Relaxed crystal structures

CrCl (I4/mmm), relaxed in r2SCAN:
{"group": "I4/mmm", "cell": {"a": 3.91, "c": 5.221}, "sites": [["Cr", "2a", 0, 0, 0], ["Cl", "2b", 0, 0, 0.5]]}
